Relaxed point defects in TiGeO4 (I41md)

Each is one defect in a periodic cell, named by the atoms that it adds and removes. Nearby atoms may have rearranged, and its site needn't be the most stable one. Unless it was free, the lattice is the bulk crystal's, which may come from another functional.

One Ti vacancy (Ge16O64Ti15, charge -4), loosely relaxed in r2SCAN+rVV10:
95
Lattice="6.3336 -6.3336 5.8725 6.3336 6.3336 5.8725 -6.3336 -6.3336 5.8725" pbc="T T T"
O 1.302 0.003 1.58
Ge 0.001 0.001 2.83
O 0.001 -1.934 3.01
Ge 0.001 -3.219 4.387
O 4.4 -3.17 4.442
O 1.239 0 4.365
Ti 3.175 0 4.384
O 4.4 3.173 4.442
O -1.922 -3.17 4.46
O 1.925 -3.171 4.459
O 0.001 -4.396 5.847
O 0.002 -1.946 5.811
Ti 0.002 -0.001 5.82
O -3.14 -5.076 5.934
O 3.142 -5.077 5.934
Ge -3.171 -3.172 5.889
Ge 3.173 -3.173 5.889
O 3.175 -1.247 5.92
Ti 6.335 0.001 5.891
O 3.176 1.25 5.919
Ti 6.336 -3.395 7.236
Ti 6.335 3.397 7.233
O 4.394 -3.183 7.302
O -1.929 -3.148 7.304
Ti 0.002 -3.133 7.328
O 1.933 -3.149 7.305
O 4.394 3.185 7.302
Ge -3.227 -6.332 7.378
O -1.257 -6.332 7.388
O 1.26 -6.331 7.388
Ge 3.229 -6.332 7.378
O 1.243 0.002 7.365
Ge 3.167 0.001 7.361
O 5.085 0.002 7.379
O 7.585 0.002 7.379
O 5.034 -6.332 7.452
O 0.001 -8.259 8.844
O -3.123 -7.586 8.809
O 3.125 -7.585 8.809
Ge 0.002 -6.334 8.805
O -3.122 -5.08 8.81
O 3.126 -5.08 8.81
O 0.001 -4.407 8.847
Ti 3.194 -3.134 8.802
Ti 9.48 -3.135 8.801
O 0.001 -1.937 8.838
O 6.334 -1.914 8.832
O 3.204 -1.242 8.754
Ge 6.335 0.002 8.837
O 3.205 1.244 8.754
O 6.334 1.917 8.831
Ti 3.192 3.138 8.801
Ti 9.48 3.136 8.802
O 6.334 -4.398 8.884
Ge 0.001 0 8.866
O 1.306 0.002 10.108
O -1.226 -6.334 10.236
O 1.229 -6.333 10.236
O 5.098 -6.334 10.239
Ge 0.002 -9.488 10.3
O 1.936 -9.504 10.314
Ti 3.162 -6.332 10.256
Ge 0.002 -3.175 10.301
O 1.936 -3.162 10.313
O 4.412 -3.16 10.332
O 8.259 -3.16 10.331
Ge 6.336 -3.112 10.26
Ti 3.038 0.002 10.323
O 5.094 0.001 10.251
O 7.576 0.001 10.251
Ti 9.631 0 10.323
O 0.002 -10.716 11.652
O 0.002 -8.253 11.707
O 0.001 -4.414 11.707
O 6.335 -4.387 11.682
O 0.002 -1.948 11.652
O 6.336 -1.937 11.721
Ti 6.334 -0.001 11.696
O 3.16 -7.581 11.792
O 3.16 -5.084 11.792
Ge 3.162 -3.158 11.762
Ge 9.507 -3.159 11.761
O 3.193 -1.255 11.807
O 9.476 -1.255 11.808
O 1.942 -9.518 13.175
Ge 3.17 -6.333 13.234
O 5.094 -6.332 13.237
O 4.404 -3.184 13.176
Ti 6.335 -3.207 13.2
O 8.266 -3.185 13.177
O 1.942 -3.149 13.175
O 3.132 -7.576 14.626
O 3.132 -5.089 14.626
O 6.334 -4.396 14.713
O 5.03 -6.333 15.981

One Ti vacancy (Ge16O64Ti15, charge -3, atomic moments summing to 0.9 μB), loosely relaxed in r2SCAN+rVV10:
95
Lattice="6.3336 -6.3336 5.8725 6.3336 6.3336 5.8725 -6.3336 -6.3336 5.8725" pbc="T T T"
O 1.298 -0.001 1.579
Ge 0.001 0.002 2.871
O 0.001 -1.924 2.997
Ge 0.001 -3.218 4.389
O 4.4 -3.168 4.443
O 1.238 0.001 4.367
Ti 3.177 0.002 4.389
O 4.4 3.172 4.443
O -1.921 -3.17 4.456
O 1.923 -3.17 4.455
O 0.001 -4.397 5.846
O 0.002 -1.945 5.809
Ti 0.002 -0.001 5.837
O -3.151 -5.077 5.939
O 3.153 -5.077 5.938
Ge 3.171 -3.168 5.889
O 3.172 -1.246 5.918
Ti 6.335 0.002 5.893
O 3.172 1.248 5.918
Ge 3.171 3.17 5.889
Ti 6.336 -3.365 7.235
Ti 6.335 3.368 7.233
O -1.93 -3.151 7.303
O 1.933 -3.151 7.303
O 4.396 -3.178 7.301
Ti 0.002 -3.134 7.329
O 4.396 3.18 7.301
Ge -3.193 -6.332 7.376
O -1.251 -6.332 7.387
O 1.254 -6.332 7.387
Ge 3.194 -6.332 7.376
O 1.243 0.002 7.369
Ge 3.166 0.002 7.361
O 5.085 0.002 7.379
O 7.585 0.002 7.38
O 5.037 -6.336 7.453
O 0.001 -8.258 8.845
O -3.138 -7.582 8.799
O 3.141 -7.582 8.8
Ge 0.002 -6.334 8.808
O -3.136 -5.083 8.8
O 3.14 -5.083 8.8
O 0.001 -4.409 8.847
Ti 3.19 -3.129 8.8
Ti 9.485 -3.129 8.8
O 0.001 -1.936 8.841
O 6.334 -1.915 8.834
O 3.201 -1.241 8.754
Ge 6.335 0.002 8.836
O 3.202 1.243 8.755
O 6.334 1.918 8.834
Ti 3.189 3.131 8.799
Ti 9.484 3.13 8.799
O 6.335 -4.407 8.869
Ge 0.001 0 8.869
O 1.302 0.001 10.117
O -1.229 -6.334 10.234
O 1.232 -6.334 10.234
O 5.099 -6.333 10.24
O 5.091 0.001 10.249
O 7.579 0.001 10.249
Ge 0.002 -9.49 10.298
O 1.936 -9.502 10.315
Ti 3.16 -6.331 10.262
Ge 0.002 -3.174 10.297
O 1.937 -3.162 10.315
O 4.413 -3.161 10.329
O 8.257 -3.161 10.328
Ge 6.336 -3.113 10.262
Ti 3.035 0 10.318
Ti 9.634 -0.001 10.318
O 0.002 -10.718 11.663
O 0.002 -8.25 11.701
O 0.001 -4.415 11.7
O 6.335 -4.388 11.68
O 0.003 -1.948 11.662
O 6.335 -1.936 11.72
Ti 6.334 -0.001 11.688
Ge 3.165 -9.501 11.761
O 3.164 -7.58 11.791
O 3.163 -5.085 11.79
Ge 3.164 -3.163 11.761
O 3.184 -1.254 11.812
O 9.485 -1.254 11.813
O 1.941 -9.512 13.174
Ge 3.17 -6.332 13.233
O 5.093 -6.332 13.24
O 1.941 -3.154 13.174
O 4.404 -3.182 13.175
Ti 6.335 -3.206 13.2
O 8.267 -3.182 13.176
O 3.135 -7.575 14.626
O 3.135 -5.091 14.627
O 6.334 -4.397 14.716
O 5.034 -6.333 15.99

One Ge vacancy (Ge15O64Ti16, charge -4), loosely relaxed in r2SCAN+rVV10:
95
Lattice="6.3336 -6.3336 5.8725 6.3336 6.3336 5.8725 -6.3336 -6.3336 5.8725" pbc="T T T"
Ti 0.002 0 0.199
O 1.375 -0.001 1.344
O 0 -2.036 3.019
Ge 0.002 -3.217 4.41
O 4.409 -3.163 4.44
Ti 3.113 0 4.374
O 4.409 3.162 4.44
O -1.929 -3.158 4.455
O 1.933 -3.157 4.453
O 1.333 -0.003 4.494
Ti -0.002 -0.001 5.693
O 0.002 -4.405 5.849
O 0.002 -1.961 5.83
O -3.091 -5.065 5.876
O 3.092 -5.065 5.876
Ge 3.171 -3.153 5.885
O 3.214 -1.256 5.927
O 3.212 1.255 5.926
Ge 3.171 3.153 5.884
O 4.962 -6.333 7.216
Ge -3.145 -6.334 7.325
Ge 3.149 -6.334 7.325
O 4.391 -3.2 7.295
O -1.93 -3.145 7.306
Ti 0.002 -3.101 7.337
O 1.933 -3.145 7.307
Ge 3.15 0 7.346
O 4.391 3.197 7.295
O -1.238 -6.333 7.375
O 1.241 -6.334 7.375
Ti 6.335 -3.331 7.396
O 1.24 0 7.386
O 5.075 0.001 7.375
O 7.593 0 7.375
Ti 6.335 3.329 7.394
O 0 -8.255 8.839
O -3.135 -7.574 8.75
O 3.139 -7.575 8.75
Ge 0.002 -6.334 8.824
O -3.136 -5.094 8.751
O 3.138 -5.094 8.75
O 0.001 -4.414 8.84
Ti 3.193 -3.176 8.8
Ti 9.479 -3.176 8.799
O 6.333 -1.875 8.847
O 3.181 -1.242 8.765
Ge 0.001 -0.001 8.822
Ge 6.335 0 8.797
O 3.181 1.241 8.766
O 6.335 1.875 8.848
Ti 3.193 3.175 8.799
Ti 9.48 3.176 8.799
O 6.335 -4.3 8.891
O 0 -1.944 8.872
O -1.228 -6.335 10.232
O 1.231 -6.335 10.232
Ti 3.221 -6.335 10.246
O 1.24 -0.001 10.219
O 5.099 0 10.236
O 7.571 -0.001 10.235
Ge 0.002 -9.454 10.316
O 1.927 -9.496 10.312
Ge 0.001 -3.214 10.316
O 1.927 -3.17 10.312
O 4.404 -3.176 10.327
O 8.266 -3.175 10.326
Ge 6.335 -3.117 10.281
Ti 3.108 -0.001 10.272
Ti 9.563 0 10.271
O 5.001 -6.333 10.369
O 0.002 -10.724 11.68
O 0.001 -8.261 11.726
Ti -0.003 -6.334 11.732
O 0.002 -4.409 11.725
O 6.338 -4.374 11.702
O 0.001 -1.944 11.68
O 6.335 -1.931 11.722
O 3.244 -1.269 11.749
O 9.426 -1.268 11.75
Ti 6.336 -0.001 11.69
Ge 3.165 -9.487 11.757
O 3.121 -7.59 11.8
O 3.12 -5.078 11.799
Ge 3.165 -3.181 11.757
O 1.945 -9.533 13.169
Ge 3.184 -6.333 13.217
O 4.404 -3.191 13.178
Ti 6.336 -3.237 13.21
O 8.267 -3.19 13.179
O 1.945 -3.134 13.169
O 5.095 -6.333 13.259
O 3.156 -7.575 14.637
O 3.155 -5.093 14.638
O 6.335 -4.391 14.746
O 5.096 -6.334 16.092

One interstitial O atom (Ge16O65Ti16, charge -2), loosely relaxed in r2SCAN+rVV10:
97
Lattice="6.3336 -6.3336 5.8725 6.3336 6.3336 5.8725 -6.3336 -6.3336 5.8725" pbc="T T T"
O 1.227 -0.004 1.53
Ti -2.925 -3.096 2.931
Ti 2.83 -3.072 2.918
O -1.136 -2.308 3.022
O 1.001 -2.194 2.99
Ge -0.04 -3.167 4.341
O 1.217 0.021 4.342
O 4.412 -3.181 4.427
Ti 3.172 0.063 4.392
O 4.386 3.164 4.429
O -2.053 -3.51 4.629
O 1.98 -3.426 4.605
O -0.007 -4.408 5.836
O -0.038 -1.955 5.768
O 6.31 -4.389 5.87
Ge 3.245 -3.165 5.889
O 3.142 -1.264 5.896
Ti 6.309 0.105 5.879
O 3.092 1.207 5.893
O -3.296 -5.129 6.009
O 3.254 -5.124 5.982
O 4.345 3.035 7.119
O -1.963 -3.177 7.313
Ti -0.012 -3.208 7.288
O 1.931 -3.169 7.304
O 4.402 -3.139 7.334
Ti 6.31 -3.043 7.3
Ge 3.136 -0.028 7.338
Ge -3.172 -6.382 7.363
Ge 3.161 -6.372 7.355
O 5.112 -6.385 7.416
O -1.252 -6.306 7.378
O 1.23 -6.301 7.378
O 1.22 -0.04 7.362
O 5.067 -0.022 7.375
O 7.577 -0.034 7.365
Ti 6.287 3.318 7.437
O 3.152 1.231 8.716
O -0.015 -8.233 8.842
O -3.052 -7.562 8.782
O 3.007 -7.556 8.774
Ge -0.009 -6.33 8.821
Ge 6.356 -6.161 8.805
O -3.195 -5.103 8.769
O 3.185 -5.098 8.756
O -0.014 -4.402 8.847
O 6.317 -4.341 8.835
Ti -3.122 -3.123 8.804
Ti 3.096 -3.107 8.806
O -0.01 -1.933 8.849
O 3.149 -1.213 8.793
Ge -0.003 -0.027 8.813
Ge 6.325 -0.002 8.821
O 6.352 1.837 8.844
O 6.314 -1.893 8.871
O -1.234 -6.301 10.242
O 1.216 -6.29 10.246
Ti 3.134 -6.278 10.246
O 5.115 -6.349 10.179
O 1.225 0.009 10.233
Ge -0.026 -9.494 10.275
O 1.872 -9.512 10.308
Ge -0.015 -3.157 10.304
O 1.917 -3.18 10.305
O 4.417 -3.165 10.295
Ge 6.314 -3.154 10.306
O 8.214 -3.163 10.297
O 5.084 0 10.253
O 7.565 -0.014 10.254
Ti 3.176 0.187 10.276
Ti 9.484 0.153 10.251
O -0.023 -8.236 11.684
Ti 6.29 -6.346 11.718
O -0.022 -4.377 11.712
O 6.308 -4.415 11.696
Ge 3.229 -3.136 11.741
Ge 9.391 -3.131 11.741
O -0.011 -1.915 11.707
O 6.314 -1.934 11.715
Ti 6.331 -0.027 11.744
Ge 3.045 -9.499 11.776
O 3.176 -7.595 11.76
O 3.222 -5.124 11.759
O 3.155 -1.235 11.761
O 9.483 -1.233 11.764
O 1.933 -3.301 13.002
O 1.893 -9.466 13.214
Ge 3.156 -6.352 13.205
O 5.083 -6.366 13.246
O 4.378 -3.162 13.19
O 8.237 -3.164 13.185
Ti 6.303 -3.191 13.253
O 3.144 -5.098 14.598
O 3.165 -7.552 14.654
O 6.316 -4.441 14.718
O 5.095 -6.331 16.103
Ti 6.322 -6.305 17.586

One interstitial O atom (Ge16O65Ti16, charge -1, atomic moments summing to 0.9 μB), loosely relaxed in r2SCAN+rVV10:
97
Lattice="6.3336 -6.3336 5.8725 6.3336 6.3336 5.8725 -6.3336 -6.3336 5.8725" pbc="T T T"
O 1.238 0.017 1.493
O -1.557 -2.18 2.178
Ti 3.069 -3.143 2.928
Ge 0.04 0.005 2.965
O 0.394 -1.898 3.094
O 4.437 -3.168 4.437
Ti 3.184 0.002 4.394
O 1.235 0.07 4.392
O 4.395 3.131 4.423
O 1.968 -3.252 4.514
Ge 0.034 -3.156 4.451
O -1.9 -3.149 4.485
O -0.008 -4.401 5.85
O 6.273 4.406 5.838
Ti 6.256 -6.317 5.879
O -3.159 -5.093 5.918
O 3.198 -5.112 5.942
Ge 3.233 -3.172 5.895
O 0.042 -1.926 5.866
O 3.168 -1.269 5.921
Ti 0.017 0.012 5.862
O 3.012 1.174 5.875
O 4.353 2.6 7.044
Ge -3.193 -6.339 7.35
O -1.927 -3.158 7.284
Ti 0.04 -3.176 7.34
O 1.954 -3.185 7.308
O 4.421 -3.165 7.322
Ti 6.356 -3.152 7.332
O -1.256 -6.332 7.405
O 1.22 -6.293 7.37
Ge 3.132 -6.342 7.383
O 5.089 -6.246 7.418
O 1.23 -0.019 7.402
Ge 3.155 -0.015 7.354
O 5.075 0.004 7.383
O 7.575 0.007 7.412
Ti 6.245 3.206 7.375
Ti 3.31 3.189 8.741
O -3.173 -7.57 8.769
O 2.905 -7.519 8.831
Ge 0.005 -6.329 8.836
O -3.171 -5.106 8.762
O 3.171 -5.09 8.789
Ti -3.105 -3.157 8.769
Ti 3.166 -3.174 8.82
O 3.161 -1.237 8.774
Ge 6.321 0.009 8.835
O 3.131 1.223 8.784
O 0.009 -8.238 8.855
O -0.004 -4.405 8.861
O 6.33 -4.403 8.861
O -0.011 -1.928 8.864
O 6.322 -1.908 8.855
O 6.328 1.933 8.881
O 5.098 -6.403 10.222
O 5.087 0.007 10.238
Ge 0.03 -9.484 10.29
O 1.951 -9.51 10.301
Ti 3.153 -6.354 10.284
O -1.238 -6.316 10.254
O 1.211 -6.283 10.263
Ge 0.007 -3.166 10.309
O 4.411 -3.164 10.333
Ge 6.321 -3.159 10.288
O 8.227 -3.153 10.278
O 1.93 -3.141 10.326
O 1.213 -0.018 10.26
Ti 3.119 0.02 10.265
O 7.56 0 10.258
Ti 9.464 0.029 10.284
O 0.008 -10.722 11.703
Ge 3.149 -9.502 11.738
O 0.024 -8.254 11.712
O 0.079 -4.395 11.7
O 6.318 -4.392 11.714
Ge 9.41 -3.19 11.694
O 6.328 -1.93 11.71
O 3.149 -7.569 11.808
Ti 0.022 -6.289 11.759
O 3.173 -5.085 11.801
Ge 3.173 -3.167 11.779
O 9.542 -1.269 11.813
O 3.179 -1.245 11.794
Ti 6.263 -0.013 11.751
O 1.939 -9.506 13.17
Ge 3.176 -6.324 13.241
O 1.927 -3.171 13.164
O 4.401 -3.167 13.202
Ti 6.332 -3.178 13.234
O 8.275 -3.14 13.168
O 5.088 -6.33 13.262
O 3.169 -7.567 14.654
Ge 6.326 -6.339 14.702
O 3.158 -5.104 14.657
O 6.354 -4.413 14.726
O 5.089 -6.319 16.105

One interstitial Ti atom (Ge16O64Ti17, charge +4), loosely relaxed in r2SCAN+rVV10:
97
Lattice="6.3336 -6.3336 5.8725 6.3336 6.3336 5.8725 -6.3336 -6.3336 5.8725" pbc="T T T"
O 1.4 -0.14 1.464
O -0.206 -2.066 2.987
Ti 1.378 -1.218 2.98
O 1.918 -2.959 4.315
Ge -0.028 -3.279 4.446
O 1.361 -0.093 4.407
O 4.413 3.104 4.441
O -1.931 -3.231 4.48
O 4.459 -3.224 4.493
Ti 3.331 0.255 4.451
O -0.047 -1.939 5.789
Ti -6.283 -6.325 5.904
O -3.158 -5.099 5.898
O 3.08 -5.044 5.875
O 0.088 -4.41 5.866
Ge -3.171 -3.227 5.902
Ge 3.191 -3.101 5.868
O 3.294 -1.211 5.903
Ti 0.024 0.013 5.858
Ti 6.349 0.006 5.908
O 6.292 4.392 5.866
O 3.171 1.29 5.971
O 1.946 -3.082 7.245
Ge 3.069 -6.377 7.284
Ge -2.991 -6.309 7.291
O -1.929 -3.204 7.304
Ti -0.06 -3.108 7.325
Ti 6.337 -2.983 7.273
Ge 3.168 -0.017 7.348
Ti 6.337 3.014 7.275
O 4.418 3.13 7.282
O 1.248 -6.361 7.382
O -1.169 -6.297 7.366
O 4.997 -6.211 7.352
O 4.429 -3.26 7.365
O 1.26 -0.037 7.379
O 5.116 0.016 7.378
O 7.597 -0.048 7.38
O 3.186 -7.568 8.742
O -3.139 -5.102 8.725
O -0.04 -8.276 8.841
O -3.025 -7.556 8.784
Ge 0.026 -6.314 8.799
O 3.206 -5.113 8.77
O 0.087 -4.38 8.836
Ti 2.966 -3.063 8.785
Ti 9.455 -3.104 8.797
O 3.228 -1.235 8.769
Ge 0.022 0.007 8.828
Ge 6.363 -0.005 8.831
O 3.162 1.217 8.759
Ti 3.27 3.117 8.8
Ge 5.025 -5.235 8.865
O 6.491 -4.311 8.853
O 0.015 -1.906 8.858
O 6.337 -1.885 8.867
O 6.369 1.866 8.859
O 1.231 -6.36 10.213
O -1.171 -6.278 10.225
O 4.451 -3.344 10.223
O 5.124 0.039 10.244
O 7.607 -0.041 10.231
Ge 0.085 -9.542 10.276
O 1.962 -9.451 10.314
O 5.017 -6.268 10.302
Ge -0.037 -3.137 10.276
Ge 6.377 -3.086 10.319
O 8.286 -3.133 10.329
O 1.256 -0.019 10.255
Ti 3.184 -0.009 10.281
Ti 9.559 0.04 10.283
Ti 3.042 -6.587 10.354
O 1.921 -3.116 10.358
O -0.011 -8.249 11.638
O 0.086 -10.73 11.745
O 0.073 -4.419 11.657
O 6.428 -4.408 11.668
Ge 3.186 -3.211 11.737
O 6.311 -1.926 11.73
O 3.301 -1.283 11.749
Ti 6.385 0.005 11.683
O 3.061 -5.11 11.793
Ge 9.525 -3.118 11.756
O 9.533 -1.241 11.756
O 3.2 -7.63 11.854
O 4.434 -3.257 13.1
O 1.935 -9.469 13.177
Ge 3.202 -6.314 13.232
O 5.116 -6.307 13.246
Ti 6.44 -3.164 13.205
O 8.303 -3.129 13.179
O 1.928 -2.987 13.297
O 3.23 -7.55 14.641
O 3.151 -5.089 14.639
O 6.35 -4.421 14.721
Ti 3.455 -3.253 14.654
O 5.134 -6.303 16.135

One interstitial Ge atom (Ge17O64Ti16, charge +4), loosely relaxed in r2SCAN+rVV10:
97
Lattice="6.3336 -6.3336 5.8725 6.3336 6.3336 5.8725 -6.3336 -6.3336 5.8725" pbc="T T T"
O 1.284 0.038 1.547
O -0.156 -1.929 2.811
Ti 3.219 -3.167 2.989
O 3.151 1.241 2.952
O -1.975 -3.144 4.413
Ge -0.065 -3.128 4.427
O 1.882 -3.068 4.416
O 1.252 -0.076 4.39
Ti 3.161 -0.112 4.383
O 4.398 -3.15 4.48
O 4.374 3.195 4.476
Ti -6.07 -6.21 5.797
O -0.017 -4.386 5.821
O -0.066 -1.926 5.835
Ti 6.299 -0.08 5.841
Ge 3.097 2.999 5.837
O -3.2 -5.088 5.891
O 3.11 -5.039 5.883
Ge -3.152 -3.164 5.906
Ge 3.12 -3.141 5.902
O 6.309 -1.942 5.854
O 3.203 -1.255 5.944
O 3.141 1.179 5.895
O 6.197 4.402 6.041
O -1.95 -3.192 7.322
Ti -0.037 -3.229 7.347
O 4.382 -3.207 7.318
O 1.907 -3.149 7.312
Ge 3.162 -0.002 7.35
Ti 6.575 2.686 7.324
O 4.425 2.981 7.299
Ge 4.812 4.725 7.346
Ge -3.118 -6.278 7.372
O -1.241 -6.277 7.401
O 1.18 -6.333 7.39
O 5.154 -6.177 7.393
Ge 2.949 -6.086 7.359
Ti 6.277 -3.164 7.365
O 1.234 -0.01 7.379
O 5.129 0.075 7.39
O 7.583 0.16 7.392
O 3.375 -7.572 8.595
O -3.131 -7.571 8.732
O 3.212 -1.217 8.746
O -0.025 -8.263 8.838
Ge -0.018 -6.329 8.845
O 3.1 -5.062 8.832
Ti 9.437 -3.18 8.781
Ti 3.091 -3.13 8.827
O 6.341 -1.912 8.845
Ge 6.393 -0.052 8.848
O 3.139 1.217 8.781
Ge 6.438 -6.202 8.875
O 0.01 -4.397 8.879
O 6.386 -4.358 8.889
O -0.047 -1.91 8.86
O 6.376 1.878 8.967
O 1.271 -6.438 10.203
O 5.122 -6.319 10.198
O 1.28 -0.056 10.178
O 5.117 -0.004 10.217
Ti 9.576 -0.047 10.242
Ge -0.041 -9.474 10.28
Ti 3.195 -6.368 10.31
O -1.23 -6.348 10.252
Ge -0.064 -3.105 10.291
O 4.404 -3.131 10.303
Ge 6.314 -3.132 10.321
O 8.233 -3.088 10.336
Ti 3.243 -0.101 10.293
O 7.615 -0.072 10.303
O 1.885 -9.432 10.364
O 1.889 -3.038 10.36
O 0.06 -4.439 11.575
O 0.03 -10.712 11.69
O 6.345 -4.399 11.693
Ge 3.201 -3.162 11.74
O 6.281 -1.919 11.74
Ti 6.295 0.007 11.725
O 3.178 -7.566 11.814
Ti 6.308 -6.354 11.77
O 3.171 -5.084 11.752
O 3.182 -1.228 11.826
O 9.73 -1.227 11.954
O 8.281 -3.162 13.146
O 1.917 -9.493 13.168
Ge 3.167 -6.299 13.231
O 1.974 -3.182 13.173
O 4.389 -3.209 13.175
Ti 6.289 -3.197 13.196
O 5.073 -6.287 13.264
O 3.166 -7.546 14.628
Ge 6.312 -6.343 14.68
O 3.195 -5.094 14.694
O 6.368 -4.409 14.745
Ti 9.284 -3.302 14.743
O 5.155 -6.336 16.172

One interstitial Ge atom (Ge17O64Ti16, charge +2), loosely relaxed in r2SCAN+rVV10:
97
Lattice="6.3336 -6.3336 5.8725 6.3336 6.3336 5.8725 -6.3336 -6.3336 5.8725" pbc="T T T"
O 0.684 0.137 1.709
Ge 1.652 -1.145 2.58
Ti -3.126 -3.184 2.959
O 0.078 -1.986 2.994
O 3.326 -1.412 3.342
O 1.365 -0.112 4.252
Ge 0.06 -3.209 4.44
O 1.957 -3.21 4.438
O -1.88 -3.128 4.443
Ti 3.344 0.102 4.515
O 4.43 3.221 4.498
O 4.488 -3.288 4.57
Ti 0.227 -0.027 5.738
O 0.068 -1.939 5.832
O 3.052 -5.087 5.884
O -3.17 -5.042 5.87
O 0.009 -4.401 5.854
Ge -3.14 -3.155 5.89
Ge 3.131 -3.159 5.913
O 3.185 -1.237 5.981
O 3.168 1.286 5.981
O 4.796 -6.446 7.144
Ge 2.989 -6.344 7.307
Ge -2.988 -6.203 7.296
O -1.918 -3.164 7.288
O 4.426 -3.159 7.285
Ti 6.369 -3.02 7.289
Ti 6.261 3.051 7.306
O 4.407 3.243 7.29
O -1.19 -6.34 7.381
O 1.192 -6.274 7.416
Ti 0.014 -3.155 7.356
O 1.947 -3.214 7.366
O 1.26 0.016 7.373
Ge 3.19 -0.005 7.38
O 5.124 0.027 7.35
O 7.616 -0.01 7.404
Ge 5.511 -5.81 8.637
O 3.203 1.257 8.742
O 3.095 -7.553 8.781
Ge -0.001 -6.331 8.838
O 3.46 -5.137 8.754
Ti -3.128 -3.162 8.82
Ti 3.229 -3.129 8.816
O -0.004 -1.901 8.845
O 3.205 -1.232 8.767
Ge 6.318 0.011 8.813
O 6.329 1.903 8.844
O -0.02 -8.263 8.864
O -3.045 -5.075 8.864
O -0.04 -4.392 8.868
O 6.261 -4.235 8.862
O 6.322 -1.866 8.864
O 1.265 -6.266 10.205
O 1.199 0.042 10.176
O 5.097 0.04 10.241
O 7.552 0.01 10.206
Ge 0.064 -9.524 10.291
O 1.951 -9.5 10.317
Ti 3.126 -6.397 10.307
O 5.108 -6.374 10.266
O -1.143 -6.308 10.291
O 1.928 -3.217 10.29
O 4.425 -3.184 10.343
O 8.248 -3.171 10.293
Ge 0.02 -3.124 10.281
Ge 6.332 -3.085 10.326
Ti 3.142 -0.009 10.281
Ti 9.473 -0.045 10.296
O 3.19 -1.284 11.589
O 0.065 -10.721 11.745
O 0.063 -8.23 11.656
O 0.069 -4.385 11.702
O 6.392 -4.404 11.675
Ge 9.467 -3.145 11.749
O 0.084 -1.917 11.726
O 6.348 -1.904 11.742
O 9.324 -1.274 11.749
Ti 6.342 0.028 11.672
O 3.162 -7.578 11.786
Ti 0.125 -6.323 11.785
O 3.099 -5.066 11.816
Ge 3.147 -3.157 11.753
O 4.401 -3.165 13.138
O 1.955 -9.49 13.19
Ge 3.255 -6.337 13.222
O 5.125 -6.327 13.18
Ti 6.39 -3.193 13.188
O 8.274 -3.17 13.199
O 1.958 -2.885 13.317
O 3.202 -7.565 14.631
Ge 6.298 -6.331 14.626
O 3.158 -5.134 14.633
O 6.272 -4.403 14.715
Ti 3.473 -3.325 14.755
O 5.067 -6.329 16.088
Ti 6.319 -6.327 17.508

O in place of one Ti atom (Ge16O65Ti15, charge -2), loosely relaxed in r2SCAN+rVV10:
96
Lattice="6.3336 -6.3336 5.8725 6.3336 6.3336 5.8725 -6.3336 -6.3336 5.8725" pbc="T T T"
O 1.356 -0.114 1.608
Ge 0.178 0.064 2.93
O -0.027 -1.88 2.999
O -1.935 -3.17 4.446
Ge 0.002 -3.18 4.387
O 1.293 -0.017 4.424
Ti 3.216 -0.013 4.398
O 4.406 3.165 4.429
O 4.42 -3.259 4.456
O 1.929 -3.15 4.45
O -0.01 -4.41 5.81
O -0.021 -1.959 5.818
O -3.139 -5.097 5.937
O 3.122 -5.085 5.91
Ge -3.178 -3.193 5.883
Ge 3.18 -3.18 5.889
O 3.218 -1.266 5.921
Ti -0.015 -0.051 5.858
O 3.21 1.241 5.924
Ge 3.195 3.167 5.893
O 6.32 -4.465 6.005
O 5.708 -5.826 6.133
Ge 3.057 -6.308 7.329
Ti -0.018 -3.252 7.325
O -1.938 -3.175 7.306
O 1.931 -3.169 7.284
O 4.406 -3.182 7.324
O 4.419 3.156 7.301
Ti 6.364 3.427 7.252
Ge -3.184 -6.359 7.383
O 1.204 -6.357 7.365
O -1.248 -6.329 7.4
O 5.116 -6.068 7.415
Ti 6.325 -3.022 7.394
O 1.257 -0.016 7.35
Ge 3.19 -0.012 7.354
O 5.12 -0.034 7.374
O 7.577 -0.041 7.363
O 3.238 -7.553 8.725
O 3.195 1.234 8.744
O -3.06 -7.608 8.829
Ge 0.014 -6.38 8.814
O -3.134 -5.101 8.811
O 3.112 -5.098 8.762
Ti 9.462 -3.157 8.803
Ti 3.135 -3.14 8.801
O 0.031 -1.969 8.805
O 3.186 -1.247 8.755
Ge 0.022 -0.061 8.822
Ge 6.35 0.093 8.826
O 6.356 1.966 8.816
Ti 3.207 3.124 8.784
Ti 9.475 3.121 8.795
O -0.01 -8.294 8.858
O 0.019 -4.436 8.862
O 6.431 -4.369 8.873
O 6.337 -1.898 8.9
O 1.262 -0.007 10.132
O 1.265 -6.386 10.221
O -1.191 -6.347 10.245
Ti 3.221 -6.343 10.233
O 5.154 -6.285 10.173
O 5.077 0.02 10.199
O 7.553 -0.008 10.247
Ge -0.016 -9.559 10.286
O 1.905 -9.56 10.319
Ge -0.007 -3.154 10.283
O 1.937 -3.159 10.323
O 4.426 -3.202 10.305
Ge 6.341 -3.18 10.318
Ti 3.002 -0.002 10.316
Ti 9.582 -0.026 10.265
O 8.267 -3.147 10.358
O -0.03 -1.945 11.65
O 0.012 -8.34 11.684
Ti 0.036 -6.26 11.728
O 0.029 -4.411 11.696
O 6.353 -4.418 11.715
O 6.306 -1.954 11.727
Ti 6.225 -0.037 11.661
O 3.187 -7.593 11.754
O 3.164 -5.1 11.763
Ge 3.194 -3.169 11.751
O 3.244 -1.263 11.791
O 9.539 -1.238 11.813
O 1.93 -9.511 13.158
Ge 3.169 -6.349 13.206
O 5.085 -6.346 13.204
O 4.415 -3.216 13.176
Ti 6.341 -3.222 13.217
O 8.277 -3.16 13.176
O 1.956 -3.133 13.156
O 3.071 -7.603 14.587
O 3.077 -5.101 14.59
O 6.341 -4.44 14.727
O 4.955 -6.403 15.808
